Relaxed crystal structures

Ge2TeS (P21/m), relaxed in r2SCAN+rVV10:
{"group": "P2_1/m", "cell": {"a": 5.904, "b": 4.018, "c": 8.217, "beta": 99.07}, "sites": [["Ge", "2e", 0.2304, 0.25, 0.4554], ["Ge", "2e", 0.2223, 0.25, 0.9107], ["Te", "2e", 0.7176, 0.25, 0.8499], ["S", "2e", 0.8292, 0.25, 0.3615]]}

GeS (R3m), relaxed in r2SCAN+rVV10:
{"group": "R3m", "cell": {"a": 3.744, "c": 10.15}, "sites": [["Ge", "3a", 0, 0, 0.3333], ["S", "3a", 0, 0, 0.7921]]}
